Relaxed structures from a DFT study of these cases:
- an O vacancy with added N near the interface of amorphous Al2O3 on amorphous InGaZnO4
- an O vacancy near the interface of amorphous Al2O3 on amorphous InGaZnO4

They can include metastable forms and reference structures, such as a clean host or a free molecule. Learned potentials proposed many of the starting structures, and made any amorphous part.

A periodic cell (Al52Ga20In20NO157Zn20, charge +1), relaxed in r2SCAN:
270
Lattice="11 0 0 0 11 0 0 0 25.6374" pbc="T T T"
O 7.569 9.486 0.22
O 0.269 9.917 0.233
Ga 8.289 3.755 0.326
In 2.562 3.958 0.509
Zn 6.974 0.26 0.723
Zn 3.55 0.549 0.707
O 5.691 7.182 0.654
Ga 5.683 5.299 1.082
O 8.962 5.333 1.093
In 3.567 7.517 1.092
O 1.383 7.728 1.146
In 9.406 9.097 1.05
O 5.84 3.232 1.177
In 10.942 6.149 1.19
O 3.83 5.389 1.332
O 9.085 2.663 1.607
O 3.333 9.817 1.603
O 0.398 0.968 1.741
O 3.076 2.213 1.651
Zn 10.988 2.894 1.653
Zn 1.455 9.663 1.839
O 0.926 4.476 2.182
O 5.806 0.297 2.364
O 8.755 10.632 2.427
O 9.627 7.557 2.527
Ga 5.773 2.131 2.578
O 6.386 5.564 2.859
Zn 8.432 5.833 2.946
Ga 10.331 0.317 3.074
O 4.292 7.706 3.088
Ga 2.828 2.045 3.446
Zn 8.84 2.901 3.503
O 0.367 9.746 3.477
In 4.251 9.893 3.497
O 1.026 6.721 3.695
O 7.146 2.119 3.811
O 4.577 2.711 3.89
Zn 4.958 4.724 3.958
Ga 1.314 4.883 3.978
Ga 10.719 7.996 3.959
In 7.347 10.944 4.116
O 2.895 0.387 4.175
O 9.365 4.572 4.241
Zn 2.851 7.128 4.25
In 6.028 7.34 4.277
O 1.602 3.021 4.35
O 10.083 1.486 4.469
O 6.002 9.407 4.481
O 3.18 5.204 4.57
O 7.933 6.919 4.957
Zn 1.563 10.217 5.012
O 2.917 8.855 5.081
O 8.758 10.086 5.432
Ga 5.709 2.469 5.49
O 6.158 4.276 5.508
Zn 0.113 2.965 5.642
O 10.652 8.16 5.757
O 6.586 0.94 5.925
O 0.834 4.929 5.909
In 8.281 5.023 5.934
O 5.04 6.845 6.098
In 2.777 4.096 6.404
In 9.748 0.561 6.456
In 8.659 8.265 6.545
O 4.138 2.386 6.579
Zn 0.276 6.568 6.725
O 0.803 10.786 6.706
In 3.864 8.338 6.87
Zn 2.734 0.967 7.038
O 9.72 2.642 7.01
O 1.49 2.541 7.147
Zn 5.638 5.403 7.328
O 4.105 10.447 7.252
O 9.388 6.34 7.362
O 1.737 7.721 7.567
In 6.324 10.859 7.628
O 7.427 4.45 7.746
O 7.013 8.845 7.704
Ga 0.809 9.326 7.858
O 8.407 0.446 8.117
O 3.993 4.546 8.06
In 8.064 2.582 8.467
Ga 4.387 2.735 8.54
O 6.062 1.932 8.623
O 10.1 9.111 8.569
In 0.22 3.065 8.746
Zn 8.493 5.548 8.994
O 4.178 8.362 8.964
O 3.297 1.206 9.097
O 5.953 6.097 9.225
Ga 3.861 10.267 9.167
O 1.948 9.795 9.324
Zn 2.307 7.66 9.521
In 6.289 8.159 9.528
O 10.913 1.173 9.573
O 9.413 3.84 9.595
O 5.675 10.452 9.715
O 1.707 3.915 9.911
In 9.327 10.953 9.946
Ga 9.992 7.94 10.049
Zn 1.618 0.542 10.076
O 8.35 7.106 10.163
Ga 4.704 5.27 10.274
O 0.52 7.005 10.279
O 4.527 3.397 10.393
Zn 6.08 1.289 10.51
O 8.052 1.538 10.589
O 3.232 6.434 10.719
Ga 2.836 3.004 11.132
O 9.813 9.405 11.251
In 1.28 5.424 11.419
In 9.173 2.943 11.629
O 6.036 8.362 11.638
O 2.149 1.401 11.684
O 3.536 9.359 11.839
Zn 7.426 6.516 11.897
Ga 4.34 7.519 11.916
O 5.42 5.866 11.99
O 10.948 3.779 12.073
O 5.396 1.028 12.263
O 8.067 4.651 12.297
Zn 5.358 10.107 12.334
O 2.732 4.215 12.49
O 10.107 1.185 12.811
Ga 9.907 8.941 13.019
Ga 0.955 1.238 13.055
O 8.421 7.738 13.222
Ga 2.424 9.161 13.298
Zn 4.195 5.01 13.364
O 0.652 8.326 13.387
O 0.776 5.689 13.512
O 3.425 7.34 13.502
Ga 5.9 1.943 13.709
O 5.612 3.753 13.85
Al 0.288 4.041 13.752
Al 7.328 4.143 13.764
O 7.781 2.392 13.913
O 1.567 10.751 13.925
O 6.374 10.082 14.148
O 1.073 2.575 14.289
Ga 7.25 8.486 14.405
O 9.504 9.907 14.526
Al 0.736 7.016 14.579
In 9.257 1.029 14.755
O 7.522 5.392 15.031
O 3.157 9.232 15.107
N 10.132 4.294 15.216
Al 3.742 7.527 15.314
O 5.824 7.537 15.334
O 5.273 1.402 15.391
O 4.204 5.69 15.365
O 10.233 7.212 15.555
Al 9.143 5.82 15.742
O 2.033 6.764 15.7
Al 1.958 10.409 15.675
Al 6.156 10.886 15.723
O 2.986 3.424 15.889
Al 5.894 5.719 15.907
Al 9.826 8.934 16.014
Al 1.316 2.495 16.071
O 0.446 4.288 16.133
Al 2.634 5.125 16.104
O 7.801 0.336 16.217
O 8.087 8.463 16.174
O 2.194 0.997 16.319
O 10.466 1.836 16.384
Al 4.546 2.739 16.417
O 0.451 9.629 16.369
O 5.73 4.065 16.755
O 5.527 9.696 16.846
Al 9.673 3.39 16.882
Al 6.558 8.163 17.03
O 7.997 2.762 17.335
O 8.872 5.066 17.326
O 3.934 7.633 17.316
O 6.613 6.337 17.479
Al 7.209 4.314 17.709
O 2.7 10.136 17.673
Al 7.87 1.085 17.818
O 4.256 1.921 17.939
O 2.461 5.208 17.855
Al 4.164 9.281 17.869
O 1.463 2.574 18.06
Al 0.946 9.553 18.094
Al 2.598 1.031 18.155
Al 2.715 6.867 18.378
O 10.258 3.421 18.613
O 1.342 7.916 18.57
O 10.161 9.054 18.584
O 6.448 0.486 18.661
Al 1.135 4.285 18.701
O 9.32 0.765 18.776
Al 10.883 1.744 18.805
O 6.819 8.482 18.767
O 0.868 0.18 18.861
O 0.073 5.696 18.896
Al 7.206 6.752 19.224
Al 9.416 5.012 19.291
Al 10.673 7.396 19.31
O 7.441 4.696 19.42
O 8.932 6.795 19.435
Al 5.085 1.48 19.492
O 4.549 9.3 19.642
Al 9.458 10.251 19.696
Al 6.371 9.936 19.836
O 3.314 0.845 19.892
O 3.44 6.71 19.976
O 1.879 4.218 20.371
O 5.926 6.363 20.394
O 0.471 1.877 20.524
O 5.955 2.765 20.472
O 7.976 10.195 20.56
Al 0.99 0.147 20.769
Al 6.126 4.591 20.836
Al 4.834 7.736 20.782
O 5.538 0.319 20.896
O 2.068 9.713 20.859
O 9.78 4.664 21.001
O 0.12 7.432 21.024
Al 3.757 10.435 20.979
Al 2.945 5.455 21.105
O 10.446 10.339 21.107
Al 1.314 2.985 21.534
O 6.199 8.759 21.471
O 4.365 4.541 21.66
Al 6.579 1.627 21.843
Al 1.66 8.144 21.808
Al 0.059 5.756 21.875
O 3.612 8.237 22.03
O 1.834 6.263 22.203
Al 7.575 9.601 22.18
O 8.245 2.32 22.265
O 7.17 4.837 22.331
Al 8.841 4.169 22.426
O 2.701 2.42 22.523
O 1.01 0.419 22.571
O 0.479 3.985 22.679
O 3.864 10.906 22.787
Al 10.597 10.219 22.907
O 6.965 0.087 23.031
Al 4.138 3.349 22.95
O 9.052 9.064 23.015
O 5.602 2.38 23.148
O 9.779 5.924 23.13
Al 2.474 0.827 23.343
O 0.753 8.828 23.291
O 5.01 6.42 23.595
Al 6.567 5.756 23.731
Al 4.141 7.895 23.66
Al 9.271 7.449 23.793
Al 5.339 10.818 23.785
Al 8.695 1.713 23.89
O 9.99 0.526 24.195
O 9.307 3.529 24.208
O 7.566 7.164 24.202
O 5.356 9.108 24.264
Al 0.088 3.948 24.361
O 4.055 3.474 24.707
O 2.821 8.043 24.78
O 2.147 0.535 25.001
Al 5.708 2.635 25.043
Al 1.038 8.385 25.032
O 6.693 4.606 25.108
O 7.497 1.948 25.198
O 0.986 5.166 25.232
O 10.259 7.662 25.25
Al 6.557 8.222 25.221
O 5.192 0.807 25.259
O 0.579 2.582 25.353
Al 0.437 0.751 25.515

A periodic cell (Al52Ga20In20NO157Zn20, charge +1), relaxed in r2SCAN:
270
Lattice="11 0 0 0 11 0 0 0 25.6374" pbc="T T T"
O 7.577 9.486 0.218
O 0.284 9.922 0.238
Ga 8.295 3.752 0.331
In 2.575 3.955 0.508
Zn 6.978 0.261 0.713
Zn 3.568 0.546 0.704
O 5.705 7.183 0.654
In 9.414 9.101 1.049
Ga 5.695 5.301 1.076
O 8.972 5.328 1.103
In 3.58 7.517 1.08
O 1.397 7.73 1.147
O 5.862 3.237 1.169
In 10.952 6.154 1.204
O 3.842 5.388 1.328
O 9.092 2.656 1.607
O 3.341 9.818 1.603
O 0.415 0.972 1.748
O 3.098 2.212 1.651
Zn 10.993 2.895 1.655
Zn 1.464 9.659 1.846
O 0.932 4.472 2.189
O 5.811 0.297 2.355
O 8.765 10.637 2.422
O 9.628 7.562 2.532
Ga 5.772 2.132 2.567
O 6.389 5.562 2.859
Zn 8.437 5.832 2.954
Ga 10.34 0.319 3.072
O 4.293 7.702 3.084
Ga 2.834 2.04 3.444
Zn 8.839 2.901 3.5
O 0.37 9.745 3.483
In 4.251 9.887 3.498
O 1.013 6.714 3.695
O 7.145 2.119 3.805
O 4.582 2.71 3.884
Zn 4.959 4.721 3.956
Ga 1.31 4.875 3.984
Ga 10.716 7.998 3.968
In 7.35 10.936 4.101
O 2.898 0.382 4.178
O 9.369 4.564 4.25
Zn 2.843 7.122 4.229
In 6.029 7.333 4.273
O 1.612 3.013 4.357
O 10.082 1.485 4.471
O 6.005 9.401 4.472
O 3.179 5.202 4.566
O 7.934 6.905 4.956
Zn 1.564 10.22 5.021
O 2.905 8.845 5.073
O 8.758 10.066 5.418
Ga 5.728 2.459 5.476
O 6.167 4.27 5.504
Zn 0.114 2.948 5.646
O 10.649 8.143 5.769
O 6.606 0.927 5.913
O 0.831 4.912 5.913
In 8.278 5.009 5.941
O 5.049 6.846 6.098
In 9.736 0.55 6.443
In 2.778 4.072 6.391
In 8.654 8.249 6.54
O 4.152 2.365 6.559
Zn 0.267 6.545 6.734
O 0.778 10.763 6.712
In 3.842 8.319 6.862
Zn 2.748 0.955 7.028
O 9.735 2.626 7.035
O 1.492 2.51 7.139
O 4.102 10.431 7.238
Zn 5.639 5.395 7.322
O 9.376 6.328 7.378
O 1.728 7.698 7.572
In 6.327 10.843 7.612
O 7.022 8.83 7.71
O 7.427 4.423 7.754
Ga 0.794 9.299 7.858
O 4.003 4.53 8.024
O 8.421 0.42 8.114
In 8.079 2.561 8.487
Ga 4.414 2.725 8.51
O 6.079 1.894 8.595
O 10.101 9.073 8.608
In 0.241 3.061 8.754
Zn 8.469 5.535 9.005
O 4.156 8.353 8.952
O 3.307 1.199 9.086
O 5.961 6.091 9.223
Ga 3.851 10.262 9.155
O 1.935 9.798 9.31
Zn 2.302 7.642 9.532
In 6.251 8.156 9.515
O 9.414 3.833 9.628
O 10.879 1.212 9.685
O 5.675 10.423 9.694
O 1.773 3.89 9.869
In 9.322 10.907 9.94
Zn 1.611 0.54 10.068
Ga 10.001 7.881 10.081
O 8.357 7.037 10.24
O 4.595 3.375 10.349
Ga 4.739 5.248 10.305
O 0.545 6.967 10.306
Zn 6.082 1.271 10.495
O 8.054 1.528 10.587
O 3.276 6.425 10.713
Ga 2.897 2.964 11.098
O 9.733 9.35 11.262
In 1.35 5.372 11.443
In 9.352 2.812 11.606
O 6.009 8.365 11.645
O 2.194 1.375 11.67
O 3.502 9.341 11.815
Ga 4.311 7.503 11.935
O 0.099 3.72 12.047
O 5.493 5.855 12
Zn 7.326 6.672 11.958
O 5.292 1.003 12.199
Zn 5.291 10.103 12.331
O 2.889 4.221 12.403
O 8.542 4.599 12.737
O 10.123 1.127 12.77
Ga 0.971 1.265 13.023
Ga 9.878 8.92 13.029
O 8.364 7.692 13.312
O 0.627 8.305 13.332
Ga 2.393 9.168 13.289
Zn 4.267 4.956 13.436
O 0.889 5.636 13.547
O 3.38 7.364 13.503
Ga 5.827 1.873 13.663
O 5.687 3.686 13.758
Al 0.169 4.072 13.799
O 7.686 2.19 13.888
O 1.52 10.752 13.905
Al 7.421 3.987 14.011
N 9.341 4.47 14.128
O 1.033 2.601 14.235
O 6.316 10.11 14.15
Ga 7.126 8.492 14.424
Al 0.721 7.011 14.546
O 9.466 9.902 14.504
In 9.218 1.004 14.725
O 7.175 5.556 14.893
O 3.092 9.245 15.111
Al 8.901 5.935 15.282
Al 3.655 7.53 15.334
O 5.225 1.404 15.386
O 4.074 5.683 15.356
O 10.161 7.214 15.398
O 5.682 7.615 15.383
O 1.951 6.816 15.747
Al 1.888 10.42 15.662
Al 6.137 10.919 15.745
O 2.986 3.41 15.867
Al 5.738 5.768 15.937
Al 1.309 2.54 16.008
Al 9.779 8.903 15.968
O 0.526 4.273 16.065
Al 2.386 5.076 16.075
O 8.031 8.441 16.145
O 7.793 0.32 16.235
O 10.413 1.955 16.217
O 2.103 1.004 16.321
Al 4.531 2.76 16.413
O 0.386 9.624 16.373
O 5.734 4.074 16.715
Al 9.819 3.522 16.829
O 8.886 5.063 16.841
O 5.505 9.745 16.883
Al 6.506 8.185 17.036
O 8.064 2.804 17.265
O 3.919 7.658 17.324
O 6.601 6.346 17.459
Al 7.291 4.368 17.554
O 2.657 10.156 17.677
Al 7.89 1.15 17.793
O 4.231 1.929 17.931
O 2.475 5.215 17.851
Al 4.125 9.31 17.868
Al 2.564 1.049 18.148
O 1.428 2.574 18.092
Al 0.912 9.565 18.1
Al 2.709 6.87 18.363
O 10.233 3.477 18.593
O 1.337 7.927 18.578
O 10.157 9.065 18.628
O 6.471 0.541 18.655
Al 1.168 4.305 18.688
O 9.332 0.813 18.77
O 6.827 8.486 18.763
O 0.839 0.197 18.888
Al 10.876 1.794 18.863
O 0.078 5.694 18.918
Al 7.226 6.744 19.174
O 7.538 4.711 19.298
Al 10.683 7.403 19.315
Al 9.445 5.004 19.386
O 8.953 6.777 19.398
Al 5.087 1.502 19.472
O 4.554 9.322 19.632
Al 9.468 10.296 19.697
Al 6.38 9.963 19.807
O 3.305 0.858 19.891
O 3.459 6.72 19.961
O 1.897 4.232 20.372
O 5.956 6.349 20.356
O 5.983 2.789 20.453
O 7.978 10.224 20.548
O 0.457 1.905 20.566
Al 0.993 0.162 20.78
Al 6.141 4.594 20.81
Al 4.858 7.741 20.754
O 5.541 0.34 20.882
O 2.069 9.723 20.865
O 0.122 7.426 21.038
Al 3.761 10.446 20.969
O 9.81 4.645 21.057
Al 2.966 5.472 21.095
O 10.439 10.371 21.124
Al 1.343 3.008 21.544
O 6.216 8.759 21.453
O 4.384 4.552 21.651
Al 6.589 1.634 21.829
Al 1.672 8.154 21.804
Al 0.092 5.763 21.913
O 3.635 8.244 22.013
O 1.865 6.283 22.205
Al 7.587 9.607 22.16
O 8.253 2.325 22.27
O 7.185 4.849 22.309
O 2.726 2.421 22.52
Al 8.842 4.163 22.458
O 1.025 0.421 22.584
O 0.539 4.013 22.706
O 3.878 10.908 22.782
Al 4.155 3.361 22.944
Al 10.606 10.225 22.913
O 6.975 0.092 23.02
O 9.058 9.069 23.012
O 5.619 2.392 23.138
O 9.799 5.927 23.157
Al 2.493 0.831 23.344
O 0.76 8.829 23.293
O 5.019 6.422 23.594
Al 4.151 7.899 23.645
Al 6.577 5.761 23.719
Al 9.281 7.459 23.797
Al 5.352 10.817 23.776
Al 8.704 1.705 23.89
O 10.002 0.527 24.204
O 9.326 3.525 24.211
O 7.576 7.165 24.199
O 5.366 9.109 24.259
Al 0.104 3.957 24.374
O 4.069 3.479 24.703
O 2.833 8.047 24.773
O 2.164 0.543 25.003
Al 5.721 2.639 25.032
Al 1.049 8.389 25.033
O 6.708 4.607 25.094
O 5.205 0.811 25.248
O 7.508 1.949 25.195
O 0.997 5.175 25.25
Al 6.566 8.223 25.215
O 10.267 7.67 25.258
O 0.596 2.587 25.361
Al 0.454 0.754 25.518

A periodic cell (Al52Ga20In20NO157Zn20, charge +3), relaxed in r2SCAN:
270
Lattice="11 0 0 0 11 0 0 0 25.6374" pbc="T T T"
O 0.277 9.939 0.25
Ga 8.277 3.731 0.31
O 7.593 9.51 0.27
In 2.594 3.989 0.542
O 5.688 7.208 0.615
Zn 6.883 0.261 0.666
Zn 3.592 0.561 0.707
O 9.014 5.322 0.988
Ga 5.712 5.335 1.076
In 3.601 7.568 1.112
O 1.42 7.741 1.149
In 9.428 9.111 1.106
O 5.936 3.27 1.21
In 10.986 6.159 1.169
O 3.865 5.42 1.406
O 9.042 2.662 1.631
O 3.368 9.829 1.625
O 0.435 0.996 1.739
O 3.127 2.242 1.652
Zn 10.953 2.915 1.654
Zn 1.496 9.682 1.817
O 5.693 0.361 2.233
O 0.92 4.479 2.226
O 9.712 7.524 2.537
Ga 5.795 2.136 2.594
O 8.838 10.515 2.651
O 6.444 5.668 2.846
Zn 8.463 5.817 2.798
Ga 10.417 0.34 3.088
O 4.415 7.808 3.126
Ga 2.906 2.074 3.442
Zn 8.821 2.889 3.528
O 0.457 9.756 3.488
In 4.415 9.999 3.466
O 1.142 6.742 3.758
O 7.107 2.028 3.935
O 4.631 2.779 3.912
Zn 4.984 4.82 3.919
Ga 1.331 4.882 4.012
Ga 10.819 7.995 3.957
O 3.048 0.445 4.236
O 9.3 4.625 4.151
In 6.169 7.503 4.249
Zn 2.964 7.179 4.299
In 7.698 0.048 4.446
O 10.022 1.519 4.408
O 1.692 3.004 4.407
O 6.177 9.617 4.544
O 3.216 5.236 4.625
Zn 1.684 10.245 4.936
O 8.043 7.128 4.987
O 3.057 8.907 5.148
Ga 5.798 2.544 5.499
O 6.191 4.362 5.455
Zn 0.154 2.662 5.609
In 8.28 5.191 5.815
O 10.792 8.212 5.772
O 0.8 4.831 5.9
O 8.806 10.3 6.029
O 5.205 6.9 6.068
O 6.931 1.37 6.406
In 2.776 4.032 6.361
O 4.235 2.406 6.635
Zn 0.367 6.514 6.653
In 8.779 8.299 6.652
O 1.078 10.776 6.717
In 4.07 8.375 6.882
Zn 2.865 0.911 6.989
O 9.836 2.434 7.089
O 1.567 2.507 7.208
Zn 5.669 5.432 7.265
O 9.481 6.346 7.312
O 4.396 10.459 7.318
In 10.009 0.308 7.389
O 1.937 7.545 7.515
O 7.44 4.575 7.641
Ga 1.026 9.14 7.598
O 7.068 8.819 7.824
In 6.519 10.843 7.796
In 7.937 2.599 8.06
O 4.016 4.561 8.094
O 10.285 9.161 8.306
Ga 4.371 2.679 8.613
In 0.194 3.074 8.701
O 8.339 0.539 8.772
O 6.083 2.085 8.919
Zn 8.52 5.603 8.89
O 4.257 8.326 9.006
O 3.329 1.136 9.065
O 2.042 9.726 9.195
Ga 3.953 10.244 9.193
O 10.871 1.058 9.399
O 9.315 3.829 9.437
O 5.919 6.074 9.358
Zn 2.361 7.712 9.547
In 6.31 8.124 9.632
Zn 1.614 0.465 9.885
Ga 4.397 5.244 9.904
Ga 10.061 8.179 9.871
O 5.707 10.398 9.949
O 1.549 4.03 9.954
O 8.443 7.232 9.959
O 0.504 7.117 10.159
O 4.256 3.463 10.468
In 9.327 0.374 10.696
Zn 6.149 1.389 10.68
O 3.175 6.368 10.771
Ga 2.603 3.044 11.185
O 9.658 9.382 11.2
In 1.075 5.55 11.374
O 1.985 1.372 11.527
O 7.945 1.735 11.475
In 9.005 3.51 11.463
Zn 8.09 6.941 11.814
O 3.489 9.211 11.785
O 7.831 5.067 11.993
Ga 4.284 7.369 12.049
O 6.037 8.276 11.968
O 10.868 3.581 12.118
O 5.111 1.089 12.242
Zn 5.147 10.186 12.159
O 5.246 5.81 12.474
O 10.214 0.347 12.747
O 2.332 4.113 12.717
Ga 0.954 1.006 12.969
Ga 9.98 9.284 13.085
Al 6.607 4.933 13.219
O 0.344 5.729 13.329
O 8.454 7.983 13.328
Ga 2.41 9.086 13.32
O 0.601 8.377 13.365
Zn 3.905 4.791 13.526
O 3.188 7.312 13.515
Ga 5.792 1.875 13.693
O 5.524 3.65 13.717
Al 0.683 3.989 13.687
Ga 6.729 8.424 13.857
O 1.755 10.724 13.934
N 7.832 2.099 13.989
O 8.158 3.284 13.988
O 6.293 10.189 14.048
O 0.771 2.283 14.21
Al 0.61 6.981 14.505
O 7.211 5.714 14.732
O 9.556 9.83 14.807
In 9.426 0.833 14.887
O 3.218 9.229 15.14
O 4.051 5.682 15.346
Al 3.594 7.504 15.341
O 5.669 7.631 15.273
O 5.255 1.386 15.415
O 0.797 4.317 15.544
O 10.21 7.133 15.553
Al 8.592 6.422 15.731
O 1.911 6.777 15.653
Al 2.021 10.392 15.713
Al 6.148 10.867 15.678
O 3.025 3.354 15.784
Al 5.73 5.755 15.848
Al 1.288 2.543 15.96
Al 2.409 5.059 16.034
Al 9.893 8.809 16.226
O 7.769 0.288 16.251
O 10.367 2.064 16.296
O 8.168 8.102 16.321
O 2.055 1.01 16.358
Al 4.53 2.722 16.42
O 0.548 9.569 16.397
O 5.674 4.088 16.639
O 8.733 4.956 16.75
O 5.542 9.705 16.826
Al 9.444 3.366 16.971
Al 6.524 8.177 16.959
O 3.921 7.637 17.307
O 7.817 2.721 17.361
O 6.577 6.306 17.379
Al 7.13 4.353 17.592
O 2.736 10.177 17.691
Al 7.781 1.046 17.844
O 2.486 5.209 17.811
Al 4.187 9.288 17.858
O 4.194 1.961 17.965
O 1.347 2.652 18.049
Al 1.01 9.557 18.116
Al 2.542 1.065 18.164
Al 2.746 6.854 18.375
O 10.153 9.029 18.478
O 10.018 3.408 18.63
O 1.351 7.888 18.573
O 6.367 0.457 18.672
O 9.302 0.752 18.716
Al 1.264 4.32 18.745
O 6.771 8.45 18.724
O 0.842 0.218 18.846
Al 10.822 1.8 18.852
O 0.062 5.606 18.866
Al 7.203 6.737 19.155
O 7.481 4.731 19.298
O 8.953 6.747 19.294
Al 10.698 7.342 19.258
Al 9.411 4.968 19.406
Al 5.038 1.484 19.512
O 4.541 9.3 19.636
Al 9.469 10.234 19.641
Al 6.35 9.92 19.827
O 3.263 0.854 19.919
O 3.455 6.7 19.98
O 5.942 6.35 20.348
O 5.961 2.787 20.444
O 1.933 4.227 20.403
O 0.454 1.924 20.534
O 7.982 10.165 20.501
Al 0.997 0.175 20.748
Al 6.113 4.598 20.835
Al 4.853 7.732 20.776
O 2.033 9.703 20.805
O 5.522 0.331 20.91
O 0.107 7.401 20.986
Al 3.731 10.403 20.983
O 9.786 4.675 21.074
O 10.447 10.353 21.063
Al 2.97 5.483 21.151
O 6.216 8.757 21.448
Al 1.334 2.996 21.564
O 4.381 4.553 21.681
Al 6.579 1.647 21.825
Al 1.646 8.16 21.785
Al 0.074 5.774 21.934
O 3.62 8.297 22.001
Al 7.595 9.609 22.147
O 8.242 2.335 22.247
O 1.846 6.311 22.217
O 7.175 4.865 22.312
O 1.023 0.428 22.544
O 2.714 2.43 22.549
Al 8.82 4.161 22.468
O 0.533 4.027 22.701
O 3.849 10.9 22.778
Al 10.599 10.231 22.879
O 6.997 0.106 23.002
Al 4.145 3.363 22.973
O 9.064 9.075 22.993
O 5.611 2.4 23.135
O 9.807 5.947 23.184
Al 2.477 0.829 23.348
O 0.753 8.84 23.274
O 5.019 6.481 23.523
Al 4.152 7.957 23.643
Al 6.564 5.797 23.712
Al 5.35 10.856 23.736
Al 9.284 7.478 23.817
Al 8.694 1.695 23.865
O 10.005 0.528 24.172
O 9.318 3.522 24.19
O 7.575 7.193 24.205
O 5.389 9.155 24.249
Al 0.096 3.967 24.375
O 4.084 3.519 24.729
O 2.844 8.094 24.781
O 2.157 0.554 25.009
Al 5.731 2.677 25.038
Al 1.056 8.416 25.028
O 6.68 4.625 25.079
O 5.189 0.849 25.203
O 7.503 1.961 25.175
O 1.034 5.165 25.246
Al 6.579 8.266 25.215
O 10.277 7.698 25.27
O 0.558 2.596 25.369
Al 0.448 0.769 25.515
